Relaxed structures from a DFT study of Ga on As's site at the Ga core of the 30° Shockley partial in GaAs (F-43m)

They can include metastable forms and reference structures, such as a clean host or a free molecule. Learned potentials proposed many of the starting structures, and made any amorphous part.

The defect in the dipole's cell (As287Ga289), relaxed in r2SCAN:
576
Lattice="21.4436 -19.6645 0.9696 20.3312 19.6645 -0.8532 0 0 16.0337" pbc="T T T"
As 12.491 9.413 -0.367
Ga 28.725 10.214 -0.281
As 17.195 6.138 -0.186
Ga 19.516 6.945 -0.152
Ga 26.461 6.929 -0.197
As 19.487 9.398 -0.168
As 26.427 9.382 -0.207
Ga 14.823 10.231 -0.239
Ga 21.804 10.208 -0.159
As 14.845 12.696 -0.221
Ga 24.114 13.476 -0.152
As 21.916 2.851 -0.07
Ga 17.261 3.686 -0.119
Ga 24.223 3.666 -0.091
As 24.153 6.119 -0.149
As 21.803 12.662 -0.127
Ga 17.179 13.499 -0.139
As 24.137 15.93 -0.079
As 17.24 15.955 -0.05
Ga 22.027 0.398 0.048
Ga 19.574 16.781 -0.025
As 12.97 -0.456 0.142
Ga 15.214 0.416 0.052
Ga 26.855 -2.865 0.236
Ga 12.986 -2.918 0.287
As 31.535 -3.66 0.357
Ga 10.728 -6.308 0.471
Ga 31.582 -6.118 0.476
As 10.756 -3.898 0.476
As 8.392 -7.015 0.597
Ga 6.1 -2.903 0.718
Ga 33.814 -2.759 0.686
As 6.143 -0.428 0.858
Ga 3.905 0.442 0.965
As 41.225 -0.421 1.105
Ga 38.937 0.419 1.163
As 4.224 2.884 1.203
Ga 34.196 -0.414 1.299
Ga 6.585 3.686 1.266
As 6.639 6.144 1.367
Ga 34.514 3.742 1.497
As 34.531 6.185 1.54
Ga 8.984 6.933 1.555
Ga 11.328 10.265 1.611
As 11.429 2.81 1.681
As 32.251 2.876 1.686
As 13.689 6.135 1.717
Ga 29.918 6.978 1.679
As 29.895 9.421 1.698
As 9.585 -0.623 1.764
Ga 13.744 3.678 1.796
As 27.628 6.124 1.797
Ga 16.016 6.954 1.801
As 15.998 9.413 1.775
As 22.962 9.388 1.841
Ga 18.324 10.22 1.832
Ga 25.272 10.197 1.805
As 25.263 12.649 1.833
As 25.389 2.85 1.917
As 18.434 2.859 1.909
Ga 20.748 3.672 1.921
Ga 27.689 3.666 1.862
As 20.681 6.124 1.86
Ga 22.994 6.934 1.854
As 18.335 12.677 1.865
Ga 20.657 13.49 1.887
As 30.078 -0.425 1.986
Ga 25.525 0.396 2.016
As 20.707 15.945 1.969
Ga 23.024 16.774 1.954
As 16.278 -0.414 2.112
As 23.221 -0.421 2.05
Ga 11.767 0.397 2.075
Ga 18.576 0.41 2.069
As 18.738 -16.779 2.211
Ga 21.048 -15.954 2.176
As 21.038 -3.685 2.189
Ga 16.407 -2.867 2.216
Ga 23.351 -2.872 2.191
As 21.11 -13.499 2.253
Ga 16.502 -12.669 2.312
Ga 23.428 -12.684 2.261
As 16.501 -10.219 2.336
As 23.447 -10.228 2.289
Ga 18.81 -9.404 2.29
Ga 25.77 -9.418 2.331
As 18.785 -6.952 2.273
As 25.757 -6.963 2.305
Ga 21.097 -6.137 2.256
As 14.115 -3.705 2.306
As 28.033 -3.693 2.285
Ga 30.35 -2.842 2.319
Ga 14.153 -6.159 2.352
Ga 28.082 -6.146 2.375
Ga 9.556 -3.012 2.407
As 30.449 -10.256 2.479
Ga 11.876 -9.446 2.469
As 11.86 -7.002 2.496
As 32.782 -6.92 2.521
Ga 7.234 -6.206 2.615
Ga 32.216 0.551 2.609
Ga 35.11 -6.073 2.712
As 7.251 -3.761 2.667
Ga 7.497 0.413 2.744
As 35.139 -3.574 2.751
Ga 37.51 -2.852 2.914
As 2.838 -0.426 2.975
Ga 0.557 0.424 3.033
As 37.698 -0.392 3.118
Ga 35.42 0.549 3.318
As 7.801 2.827 3.258
As 35.634 2.97 3.514
Ga 10.174 3.589 3.608
As 10.166 6.075 3.591
Ga 33.382 6.982 3.566
As 12.492 9.415 3.641
Ga 31.115 3.792 3.687
As 31.065 6.22 3.676
Ga 12.494 6.939 3.695
Ga 28.739 10.214 3.72
As 14.928 2.857 3.843
As 17.19 6.131 3.821
Ga 26.469 6.94 3.804
As 19.489 9.397 3.838
As 26.434 9.392 3.798
Ga 21.807 10.21 3.848
Ga 14.817 10.252 3.754
As 14.827 12.727 3.767
As 28.856 2.843 3.852
As 21.92 2.853 3.935
Ga 17.254 3.676 3.892
Ga 24.224 3.667 3.913
As 24.162 6.121 3.856
Ga 19.513 6.942 3.856
As 21.815 12.667 3.878
Ga 17.166 13.512 3.862
Ga 24.13 13.484 3.854
As 24.182 15.944 3.925
As 17.217 15.971 3.947
Ga 22.062 0.402 4.044
Ga 28.917 0.363 3.998
Ga 19.552 16.783 3.98
As 19.767 -0.416 4.064
As 26.627 -0.431 4.065
Ga 15.057 0.412 4.085
As 22.191 -16.78 4.173
Ga 24.518 -15.951 4.183
Ga 17.615 -15.929 4.24
As 17.574 -3.689 4.216
As 24.522 -3.694 4.221
Ga 19.876 -2.868 4.184
As 12.734 -0.436 4.197
As 17.651 -13.479 4.304
As 24.587 -13.496 4.268
Ga 19.96 -12.669 4.266
Ga 26.919 -12.684 4.33
As 19.967 -10.216 4.293
As 26.95 -10.223 4.349
Ga 22.283 -9.406 4.29
As 15.325 -6.965 4.341
As 22.261 -6.953 4.27
Ga 17.628 -6.141 4.279
Ga 24.581 -6.146 4.294
Ga 12.938 -2.885 4.299
Ga 26.839 -2.875 4.255
As 13.049 -10.246 4.44
Ga 15.347 -9.414 4.352
As 29.295 -6.932 4.405
As 31.655 -3.574 4.393
Ga 29.285 -9.405 4.456
Ga 10.67 -6.146 4.487
Ga 31.624 -6.057 4.494
As 10.636 -3.665 4.499
As 8.384 -7.001 4.603
Ga 6.17 -2.905 4.72
Ga 34.042 -2.813 4.823
As 6.422 -0.441 4.815
Ga 4.096 0.416 4.935
As 41.134 -0.418 5.11
Ga 32.23 0.653 5.056
Ga 38.839 0.43 5.177
As 4.254 2.873 5.2
As 34.381 -0.406 5.335
Ga 6.601 3.678 5.258
As 6.65 6.14 5.363
Ga 34.509 3.797 5.54
As 34.532 6.226 5.569
Ga 8.989 6.933 5.555
Ga 11.327 10.263 5.618
As 11.389 2.787 5.712
As 32.231 3.003 5.689
As 13.678 6.119 5.729
Ga 29.913 6.982 5.709
As 29.894 9.423 5.712
Ga 13.726 3.655 5.813
Ga 27.681 3.673 5.838
As 27.623 6.129 5.803
Ga 16.007 6.95 5.803
As 15.991 9.413 5.771
As 22.961 9.385 5.848
Ga 18.321 10.219 5.834
Ga 25.271 10.192 5.814
As 25.257 12.642 5.847
As 18.44 2.86 5.914
As 25.382 2.851 5.924
Ga 20.752 3.672 5.927
As 20.683 6.124 5.866
Ga 22.997 6.932 5.858
As 18.334 12.677 5.86
Ga 20.658 13.491 5.886
Ga 23.031 16.781 5.943
As 30.199 -0.368 6
Ga 18.594 0.41 6.04
As 20.712 15.948 5.96
As 16.302 -0.42 6.059
As 23.192 -0.423 6.078
Ga 25.483 0.399 6.056
As 18.725 -16.778 6.23
Ga 21.042 -15.952 6.188
As 21.035 -3.685 6.205
Ga 16.407 -2.872 6.208
Ga 23.346 -2.873 6.205
As 21.105 -13.496 6.262
Ga 16.509 -12.655 6.328
Ga 23.424 -12.675 6.271
As 23.45 -10.22 6.297
Ga 18.812 -9.399 6.304
Ga 25.776 -9.407 6.341
As 18.784 -6.948 6.288
As 25.771 -6.949 6.313
Ga 14.158 -6.163 6.346
Ga 21.096 -6.137 6.269
As 14.116 -3.71 6.284
As 28.068 -3.665 6.289
Ga 30.398 -2.801 6.327
Ga 11.626 0.385 6.269
As 16.504 -10.208 6.352
Ga 11.876 -9.449 6.444
As 11.863 -7.007 6.436
Ga 28.099 -6.125 6.382
As 30.451 -10.256 6.486
As 32.787 -6.926 6.537
Ga 7.229 -6.221 6.633
Ga 9.522 -3.012 6.624
As 7.225 -3.779 6.713
Ga 35.126 -6.131 6.757
As 35.17 -3.672 6.851
Ga 37.524 -2.866 6.945
As 2.867 -0.416 6.904
Ga 7.357 0.436 6.943
Ga 0.574 0.423 6.979
As 37.716 -0.408 7.196
As 9.519 -0.618 7.253
As 7.762 2.855 7.285
Ga 35.429 0.458 7.378
As 35.612 2.913 7.51
Ga 10.152 3.606 7.628
As 10.157 6.085 7.602
Ga 33.368 7.011 7.592
As 12.494 9.411 7.648
Ga 31.08 3.743 7.717
As 31.068 6.19 7.698
Ga 12.49 6.938 7.703
Ga 28.727 10.211 7.73
As 14.95 2.854 7.849
As 17.195 6.14 7.824
Ga 26.462 6.93 7.817
As 19.486 9.4 7.843
As 26.428 9.381 7.808
Ga 14.828 10.223 7.77
As 14.852 12.684 7.791
As 21.916 2.852 7.946
As 28.813 2.883 7.86
Ga 17.262 3.687 7.895
Ga 24.223 3.667 7.924
As 24.154 6.119 7.866
Ga 19.517 6.946 7.861
Ga 21.804 10.208 7.854
As 21.802 12.663 7.885
Ga 17.185 13.493 7.872
Ga 24.113 13.475 7.862
As 24.136 15.93 7.934
Ga 28.98 0.438 7.959
As 17.252 15.948 7.955
Ga 19.583 16.779 7.987
As 19.723 -0.413 8.082
As 26.686 -0.414 8.05
Ga 15.215 0.415 8.068
Ga 22.025 0.4 8.066
As 22.199 -16.783 8.171
Ga 24.527 -15.955 8.18
As 17.556 -3.682 8.228
As 24.536 -3.685 8.226
Ga 19.86 -2.864 8.194
As 12.969 -0.456 8.157
Ga 17.588 -15.948 8.256
As 17.643 -13.493 8.317
As 24.59 -13.5 8.267
Ga 19.954 -12.677 8.277
Ga 26.924 -12.694 8.332
As 19.969 -10.222 8.302
Ga 22.285 -9.407 8.299
As 22.268 -6.952 8.278
Ga 17.616 -6.136 8.29
Ga 24.588 -6.14 8.3
Ga 12.985 -2.918 8.303
Ga 26.857 -2.862 8.255
As 26.951 -10.23 8.355
Ga 15.336 -9.406 8.365
As 15.31 -6.955 8.354
As 29.292 -6.937 8.414
As 31.641 -3.587 8.412
As 13.025 -10.209 8.458
Ga 29.283 -9.41 8.464
Ga 10.73 -6.311 8.488
Ga 31.622 -6.068 8.506
As 10.756 -3.901 8.492
As 8.394 -7.018 8.611
Ga 6.1 -2.905 8.733
Ga 34.001 -2.803 8.859
As 6.146 -0.429 8.868
Ga 3.909 0.441 8.973
As 41.235 -0.423 9.109
Ga 38.949 0.416 9.167
As 4.226 2.883 9.217
As 34.17 -0.368 9.317
Ga 6.585 3.687 9.281
As 6.639 6.144 9.383
Ga 34.495 3.751 9.549
As 34.529 6.192 9.567
Ga 8.983 6.93 9.57
Ga 11.328 10.255 9.627
As 11.429 2.811 9.697
As 32.198 2.989 9.717
As 13.691 6.132 9.732
Ga 29.907 6.997 9.708
As 29.891 9.435 9.72
As 9.583 -0.624 9.78
Ga 13.745 3.677 9.812
As 27.623 6.132 9.818
Ga 16.019 6.949 9.815
As 16 9.404 9.788
Ga 18.326 10.215 9.847
Ga 25.272 10.197 9.822
As 25.261 12.649 9.849
As 18.434 2.862 9.925
As 25.383 2.854 9.936
Ga 20.748 3.673 9.938
Ga 27.68 3.676 9.885
As 20.68 6.126 9.876
Ga 22.995 6.935 9.871
As 22.96 9.388 9.857
As 18.338 12.67 9.879
Ga 20.659 13.487 9.902
As 30.049 -0.409 9.998
Ga 25.514 0.401 10.042
As 20.709 15.942 9.985
Ga 23.026 16.771 9.97
As 16.277 -0.412 10.13
As 23.214 -0.42 10.071
Ga 11.765 0.398 10.09
Ga 18.575 0.413 10.087
As 18.74 -16.786 10.229
Ga 21.05 -15.955 10.192
As 21.036 -3.685 10.205
Ga 16.406 -2.865 10.233
Ga 23.347 -2.871 10.206
As 21.11 -13.5 10.269
Ga 16.5 -12.666 10.336
Ga 23.429 -12.683 10.277
As 23.449 -10.227 10.305
Ga 18.81 -9.403 10.308
Ga 25.773 -9.414 10.347
As 18.785 -6.951 10.29
As 25.764 -6.958 10.32
Ga 21.096 -6.137 10.272
As 14.114 -3.702 10.323
As 28.047 -3.681 10.299
Ga 30.37 -2.825 10.34
As 16.501 -10.216 10.355
Ga 14.154 -6.156 10.371
Ga 28.089 -6.136 10.39
Ga 9.553 -3.014 10.422
Ga 32.183 0.646 10.422
As 30.449 -10.258 10.496
Ga 11.875 -9.438 10.495
As 11.86 -6.996 10.518
As 32.792 -6.935 10.544
Ga 7.234 -6.21 10.631
As 7.249 -3.764 10.683
Ga 35.134 -6.147 10.756
As 35.192 -3.691 10.833
Ga 7.495 0.412 10.761
Ga 37.549 -2.888 10.94
As 2.852 -0.429 10.983
Ga 0.576 0.421 11.038
As 37.803 -0.436 11.148
Ga 35.518 0.359 11.281
As 7.798 2.825 11.274
As 35.628 2.85 11.493
Ga 10.171 3.586 11.623
As 10.164 6.07 11.607
Ga 33.384 6.983 11.595
Ga 31.092 3.837 11.731
As 31.055 6.253 11.711
Ga 12.493 6.93 11.711
As 12.494 9.402 11.657
Ga 28.737 10.217 11.746
As 17.189 6.131 11.839
Ga 26.466 6.944 11.827
As 26.431 9.395 11.818
Ga 14.826 10.218 11.78
As 14.845 12.677 11.801
As 14.928 2.857 11.861
As 28.847 2.856 11.875
Ga 17.254 3.676 11.91
Ga 24.223 3.669 11.935
As 24.16 6.123 11.875
Ga 19.512 6.942 11.873
As 19.488 9.397 11.856
Ga 21.807 10.21 11.865
As 21.814 12.667 11.897
Ga 17.176 13.487 11.885
Ga 24.129 13.484 11.872
As 24.18 15.944 11.944
Ga 28.922 0.376 12.023
As 21.919 2.855 11.954
As 17.229 15.94 11.979
Ga 19.559 16.773 12.003
As 19.765 -0.415 12.083
As 26.632 -0.424 12.085
Ga 15.055 0.413 12.103
Ga 22.061 0.403 12.066
As 22.194 -16.782 12.187
Ga 24.52 -15.952 12.198
As 17.574 -3.688 12.234
As 24.518 -3.694 12.232
Ga 19.875 -2.867 12.201
As 12.731 -0.434 12.213
Ga 17.586 -15.963 12.252
As 17.642 -13.503 12.319
As 24.587 -13.498 12.284
Ga 19.951 -12.682 12.282
Ga 26.918 -12.686 12.347
As 19.963 -10.226 12.309
Ga 22.279 -9.411 12.305
As 22.259 -6.957 12.285
Ga 17.628 -6.14 12.296
Ga 24.579 -6.147 12.307
Ga 12.937 -2.883 12.316
Ga 26.832 -2.871 12.262
As 26.949 -10.225 12.365
Ga 15.348 -9.411 12.372
As 15.325 -6.963 12.359
As 29.294 -6.936 12.419
As 31.658 -3.584 12.407
As 13.05 -10.244 12.463
Ga 29.283 -9.409 12.473
Ga 10.668 -6.142 12.507
Ga 31.625 -6.066 12.507
As 10.635 -3.662 12.516
As 8.383 -6.998 12.624
Ga 6.169 -2.907 12.736
Ga 34.049 -2.834 12.841
As 6.419 -0.442 12.832
Ga 32.29 0.627 12.907
Ga 4.094 0.414 12.954
As 41.189 -0.428 13.124
Ga 38.916 0.422 13.178
As 4.252 2.871 13.217
As 34.423 -0.437 13.324
Ga 6.599 3.675 13.275
As 6.647 6.135 13.38
Ga 34.531 3.731 13.528
As 34.542 6.179 13.574
Ga 8.986 6.927 13.571
Ga 11.325 10.251 13.631
As 11.386 2.786 13.729
As 32.244 2.957 13.673
As 13.677 6.117 13.748
Ga 29.912 6.984 13.747
As 29.893 9.426 13.741
Ga 13.724 3.653 13.831
As 27.621 6.131 13.826
Ga 16.008 6.943 13.828
As 15.993 9.404 13.802
Ga 25.269 10.194 13.834
As 18.439 2.86 13.933
As 25.383 2.851 13.946
Ga 20.751 3.672 13.946
Ga 27.681 3.676 13.863
As 20.682 6.125 13.885
Ga 22.995 6.934 13.878
As 22.959 9.386 13.866
Ga 18.322 10.214 13.857
As 25.256 12.644 13.866
As 18.337 12.67 13.889
Ga 20.659 13.488 13.909
As 30.258 -0.365 13.984
As 20.713 15.945 13.986
Ga 23.03 16.78 13.965
As 16.301 -0.419 14.076
As 23.198 -0.423 14.098
Ga 18.592 0.41 14.059
Ga 25.493 0.397 14.078
As 18.73 -16.782 14.238
Ga 21.04 -15.953 14.201
As 21.035 -3.686 14.221
Ga 16.407 -2.871 14.226
Ga 23.346 -2.873 14.22
As 21.105 -13.498 14.278
Ga 16.506 -12.667 14.34
Ga 23.423 -12.678 14.287
As 23.447 -10.223 14.313
Ga 18.81 -9.404 14.319
As 18.784 -6.952 14.304
As 25.764 -6.954 14.326
Ga 21.095 -6.139 14.285
As 14.116 -3.709 14.301
As 28.045 -3.671 14.291
Ga 30.363 -2.807 14.311
Ga 11.626 0.385 14.288
As 16.503 -10.218 14.367
Ga 25.772 -9.412 14.356
Ga 14.158 -6.162 14.363
Ga 28.09 -6.132 14.391
As 30.447 -10.264 14.502
Ga 11.875 -9.447 14.464
As 11.862 -7.005 14.455
As 32.781 -6.943 14.549
Ga 9.522 -3.01 14.641
Ga 7.227 -6.218 14.653
As 7.225 -3.777 14.731
Ga 35.122 -6.153 14.765
As 35.156 -3.705 14.862
As 2.872 -0.417 14.931
Ga 37.516 -2.883 14.962
Ga 0.581 0.421 15.008
Ga 7.353 0.433 14.962
As 37.808 -0.43 15.171
As 9.518 -0.616 15.272
As 7.761 2.853 15.303
Ga 35.534 0.351 15.427
As 35.632 2.86 15.51
Ga 10.15 3.605 15.646
As 10.155 6.084 15.619
Ga 33.375 6.988 15.59
Ga 31.116 3.681 15.726
As 31.084 6.146 15.714
Ga 12.489 6.939 15.721
As 14.949 2.855 15.867
As 28.829 2.872 15.874
Ga 29.029 0.428 15.958
As 19.724 -0.414 16.099
As 26.718 -0.415 16.064
As 22.195 -16.784 16.189
Ga 24.523 -15.959 16.198
As 17.557 -3.684 16.244
As 24.534 -3.686 16.242
Ga 19.862 -2.866 16.211
Ga 17.584 -15.953 16.264
As 17.647 -13.497 16.329
As 24.585 -13.505 16.284
Ga 19.955 -12.679 16.293
Ga 26.918 -12.704 16.348
As 19.969 -10.223 16.318
Ga 22.284 -9.408 16.316
As 22.267 -6.953 16.294
Ga 17.615 -6.138 16.306
Ga 24.587 -6.141 16.317
As 26.939 -10.244 16.371
Ga 15.336 -9.412 16.378
As 15.309 -6.96 16.369
As 29.261 -6.968 16.427
As 13.028 -10.226 16.467
Ga 29.268 -9.432 16.479
